Relaxed point defects in HfV11O18 (P1)

Each is one defect in a periodic cell, named by the atoms that it adds and removes. Nearby atoms may have rearranged, and its site needn't be the most stable one. Unless it was free, the lattice is the bulk crystal's, which may come from another functional.

One O vacancy (Hf3O53V33, net moment 8.3 μB), relaxed in r2SCAN:
89
Lattice="-3.2096 3.7232 7.4694 -3.2548 3.6786 -7.4842 -6.9069 -11.1555 -7.3959" pbc="T T T"
V -9.724 -6.036 -12.32
O -8.565 -6.72 -10.811
V -7.446 -2.223 -10.001
O -10.663 -5.558 -9.138
O -9.045 -2.988 -9.001
O -6.257 -2.957 -8.46
O -9.31 -7.901 -8.17
O -7.889 -5.626 -8.244
O -4.719 -0.471 -8.217
Hf -7.789 -3.781 -7.466
V -5.194 1.372 -7.491
V -7.424 -7.462 -7.409
V -9.785 -6.053 -7.443
Hf -13.334 -3.78 -7.438
V -10.194 -2.258 -7.402
O -9.786 -4.196 -6.676
O -7.372 -9.301 -6.565
O -8.301 -1.898 -6.61
O -5.876 -6.721 -6.473
O -6.796 0.667 -6.483
O -8.608 -6.745 -5.878
O -4.019 0.689 -5.93
O -6.959 -4.191 -5.663
O -11.103 -1.869 -5.702
O -5.578 -1.858 -5.709
O -12.492 -4.202 -5.646
V -4.659 -7.412 -5.023
V -5.586 -0.002 -4.963
V -6.965 -6.051 -4.908
V -10.631 -3.712 -4.923
V -5.096 -3.716 -4.927
V -7.394 -2.31 -4.878
V -7.904 1.355 -4.93
O -10.616 -5.558 -4.164
O -5.068 -5.59 -4.201
O -6.042 1.858 -4.211
O -6.47 -7.858 -4.127
O -7.456 -0.456 -4.138
O -4.422 4.411 -4.066
O -9.01 -3.004 -4.017
O -3.481 -3.001 -4.029
O -6.241 -3.011 -3.357
O -4.676 -0.409 -3.254
O -8.786 1.865 -3.26
O -3.245 1.889 -3.297
O -9.261 -7.837 -3.209
O -7.827 -5.536 -3.242
V -5.123 1.478 -2.566
V -7.391 -7.393 -2.485
V -9.705 -5.942 -2.518
V -2.354 -3.683 -2.452
V -10.16 -2.307 -2.496
V -4.628 -2.302 -2.503
V -8.326 0.032 -2.531
V -2.807 0.042 -2.527
V -3.289 3.727 -2.491
V -5.571 5.1 -2.537
V -7.877 -3.693 -2.443
O -9.746 -4.182 -1.651
O -4.2 -4.147 -1.651
O -8.356 -1.809 -1.702
O -2.811 -1.806 -1.707
O -5.161 3.236 -1.698
O -1.227 0.765 -1.554
O -6.763 0.77 -1.5
O -8.535 -6.661 -0.962
O -3.953 0.764 -1.006
O -5.563 -1.879 -0.786
O -6.499 5.528 -0.817
O -6.988 -4.168 -0.73
V -5.094 -3.722 0.047
V -7.463 -2.319 -0.009
Hf -5.492 -0.037 0.009
V -2.366 1.492 0.046
V -6.037 3.689 0.022
V -7.888 1.492 0.055
O -7.476 -0.467 0.787
O -1.952 -0.449 0.765
O -5.99 1.849 0.863
O -4.478 4.398 0.973
O -6.281 -3.031 1.566
O -3.266 1.881 1.743
O -4.651 -0.454 1.8
V -2.79 0.032 2.52
V -3.257 3.735 2.493
V -5.585 5.1 2.512
V -5.085 1.442 2.585
O -5.112 3.3 3.293
O -3.93 0.732 4.096
